Relaxed structures: Fm-3m Rh(111) on P4/nmm InBi(001)

15 cells of Rh(111) on 4 of InBi(001), with [31-4] along [100]; the film is strained by +2.6% and −1.3% in the plane and −0.2% along its normal. The learned potential PET-MAD placed the film on the substrate, for up to three pairs of terminations. DFT then relaxed up to 6 Å on each side of the interface, with the rest of the substrate held and the rest of the film rigid, and the same atoms of each slab alone.

The interface (Bi24In24Rh90), relaxed in r2SCAN+rVV10:
138
Lattice="9.7347 0 0 0 9.7347 0 0 0 40.32" pbc="T T F"
Bi 0.013 2.441 6.839
Bi 4.88 2.441 6.839
Bi 0.013 7.308 6.839
Bi 4.88 7.308 6.839
In 0.003 0.005 8.629
In 4.87 0.005 8.629
In 2.447 2.437 8.626
In 7.314 2.437 8.626
In 0.003 4.872 8.629
In 4.87 4.872 8.629
In 2.447 7.305 8.626
In 7.314 7.305 8.626
Bi 2.433 0.004 10.511
Bi 7.3 0.004 10.511
Bi 2.433 4.871 10.511
Bi 7.3 4.871 10.511
Bi 0 2.434 11.835
Bi 4.867 2.434 11.835
Bi 0 7.301 11.835
Bi 4.867 7.301 11.835
In 0 0 13.732
In 4.867 0 13.732
In 2.434 2.434 13.732
In 7.301 2.434 13.732
In 0 4.867 13.732
In 4.867 4.867 13.732
In 2.434 7.301 13.732
In 7.301 7.301 13.732
Bi 2.434 0 15.629
Bi 7.301 0 15.629
Bi 2.434 4.867 15.629
Bi 7.301 4.867 15.629
In 7.232 2.416 17.637
In 2.257 7.338 17.724
In 4.829 9.557 17.676
Bi 0.477 1.563 17.888
In 0.194 4.68 17.888
Bi 5.404 6.437 17.904
Bi 4.259 2.949 17.986
Bi 8.768 7.555 17.977
In 9.36 9.59 20.348
In 2.116 2.438 20.361
In 7.39 6.551 20.448
Bi 8.474 3.317 20.535
In 5.225 4.343 20.456
Bi 2.295 5.582 20.46
Bi 2.714 9.15 20.462
Bi 6.247 9.544 20.498
Rh 0.17 1.895 22.521
Rh 6.688 5.103 22.631
Rh 4.077 5.762 22.631
Rh 6.037 7.726 22.617
Rh 2.804 1.21 22.666
Rh 7.269 2.493 22.742
Rh 2.13 3.835 22.665
Rh 9.306 4.529 22.739
Rh 8.67 7.084 22.731
Rh 0.864 8.996 22.653
Rh 7.972 9.674 22.673
Rh 5.352 0.601 22.804
Rh 4.711 3.122 22.752
Rh 1.461 6.44 22.785
Rh 3.48 8.316 22.799
Rh 9.493 0.397 24.826
Rh 1.667 2.311 24.829
Rh 5.582 6.215 24.819
Rh 6.889 1.011 24.902
Rh 4.255 1.665 24.909
Rh 8.83 2.969 24.856
Rh 6.23 3.627 24.865
Rh 3.629 4.265 24.859
Rh 1.053 4.91 24.898
Rh 8.171 5.569 24.858
Rh 2.994 6.841 24.899
Rh 0.396 7.539 24.895
Rh 7.535 8.169 24.853
Rh 4.956 8.8 24.901
Rh 2.338 9.459 24.881
Rh 1.241 0.822 27.047
Rh 8.386 1.479 27.036
Rh 3.174 2.773 27.048
Rh 0.584 3.413 27.037
Rh 7.724 4.075 27.03
Rh 5.134 4.711 27.036
Rh 7.086 6.664 27.032
Rh 4.495 7.302 27.044
Rh 9.027 8.623 27.045
Rh 3.84 0.169 27.057
Rh 5.782 2.119 27.055
Rh 2.549 5.355 27.062
Rh 9.678 6.016 27.052
Rh 1.892 7.956 27.053
Rh 6.444 9.248 27.061
Rh 5.337 0.621 29.231
Rh 2.741 1.27 29.231
Rh 0.145 1.919 29.231
Rh 7.284 2.568 29.231
Rh 4.688 3.217 29.231
Rh 2.092 3.865 29.231
Rh 9.231 4.514 29.231
Rh 6.635 5.163 29.231
Rh 4.039 5.812 29.231
Rh 1.443 6.461 29.231
Rh 8.582 7.11 29.231
Rh 5.986 7.759 29.231
Rh 3.39 8.408 29.231
Rh 0.794 9.057 29.231
Rh 7.933 9.706 29.231
Rh 9.43 0.415 31.388
Rh 6.834 1.064 31.388
Rh 4.238 1.713 31.388
Rh 1.642 2.362 31.388
Rh 8.781 3.011 31.388
Rh 6.185 3.66 31.388
Rh 3.589 4.309 31.388
Rh 0.993 4.958 31.388
Rh 8.132 5.607 31.388
Rh 5.536 6.256 31.388
Rh 2.94 6.905 31.388
Rh 0.344 7.554 31.388
Rh 7.483 8.203 31.388
Rh 4.887 8.852 31.388
Rh 2.291 9.501 31.388
Rh 3.793 0.215 33.516
Rh 1.197 0.863 33.516
Rh 8.336 1.512 33.516
Rh 5.74 2.162 33.516
Rh 3.144 2.811 33.516
Rh 0.548 3.459 33.516
Rh 7.687 4.108 33.516
Rh 5.091 4.757 33.516
Rh 2.495 5.406 33.516
Rh 9.634 6.055 33.516
Rh 7.038 6.704 33.516
Rh 4.442 7.353 33.516
Rh 1.846 8.002 33.516
Rh 8.985 8.651 33.516
Rh 6.389 9.3 33.516

The strained slab of Fm-3m Rh(111) alone (Rh90), relaxed in r2SCAN+rVV10:
90
Lattice="9.7347 0 0 0 9.7347 0 0 0 24" pbc="T T F"
Rh 5.392 0.569 6.61
Rh 2.797 1.218 6.61
Rh 0.201 1.867 6.61
Rh 7.339 2.516 6.61
Rh 4.744 3.165 6.61
Rh 2.148 3.814 6.61
Rh 9.287 4.463 6.609
Rh 6.69 5.112 6.61
Rh 4.095 5.761 6.609
Rh 1.498 6.41 6.61
Rh 8.637 7.059 6.609
Rh 6.041 7.707 6.61
Rh 3.446 8.357 6.61
Rh 0.85 9.006 6.61
Rh 7.989 9.655 6.609
Rh 9.491 0.364 8.741
Rh 6.895 1.014 8.741
Rh 4.299 1.663 8.741
Rh 1.703 2.312 8.741
Rh 8.842 2.961 8.741
Rh 6.246 3.609 8.741
Rh 3.65 4.258 8.741
Rh 1.054 4.907 8.741
Rh 8.193 5.556 8.741
Rh 5.597 6.205 8.741
Rh 3.001 6.854 8.741
Rh 0.405 7.503 8.741
Rh 7.544 8.152 8.74
Rh 4.948 8.801 8.741
Rh 2.352 9.45 8.741
Rh 3.852 0.162 10.908
Rh 1.256 0.811 10.908
Rh 8.395 1.46 10.908
Rh 5.799 2.109 10.908
Rh 3.203 2.758 10.908
Rh 0.607 3.407 10.908
Rh 7.746 4.056 10.908
Rh 5.15 4.705 10.908
Rh 2.554 5.354 10.908
Rh 9.693 6.003 10.908
Rh 7.097 6.652 10.908
Rh 4.501 7.301 10.908
Rh 1.905 7.95 10.908
Rh 9.044 8.599 10.908
Rh 6.448 9.248 10.908
Rh 5.35 0.613 13.097
Rh 2.754 1.262 13.097
Rh 0.158 1.91 13.097
Rh 7.297 2.559 13.097
Rh 4.701 3.208 13.097
Rh 2.105 3.857 13.097
Rh 9.244 4.506 13.097
Rh 6.648 5.155 13.097
Rh 4.052 5.804 13.097
Rh 1.456 6.453 13.097
Rh 8.595 7.102 13.097
Rh 5.999 7.751 13.097
Rh 3.403 8.4 13.097
Rh 0.807 9.049 13.097
Rh 7.946 9.698 13.097
Rh 9.442 0.407 15.255
Rh 6.846 1.056 15.255
Rh 4.251 1.705 15.255
Rh 1.655 2.354 15.255
Rh 8.793 3.003 15.255
Rh 6.197 3.652 15.255
Rh 3.602 4.301 15.255
Rh 1.006 4.95 15.255
Rh 8.144 5.599 15.255
Rh 5.548 6.248 15.255
Rh 2.953 6.897 15.255
Rh 0.357 7.546 15.255
Rh 7.495 8.195 15.255
Rh 4.9 8.844 15.255
Rh 2.304 9.493 15.255
Rh 3.806 0.206 17.382
Rh 1.21 0.855 17.382
Rh 8.349 1.504 17.382
Rh 5.753 2.153 17.382
Rh 3.157 2.802 17.382
Rh 0.561 3.451 17.382
Rh 7.7 4.1 17.382
Rh 5.104 4.749 17.382
Rh 2.508 5.398 17.382
Rh 9.646 6.047 17.382
Rh 7.051 6.696 17.382
Rh 4.455 7.345 17.382
Rh 1.859 7.994 17.382
Rh 8.998 8.643 17.382
Rh 6.402 9.292 17.382
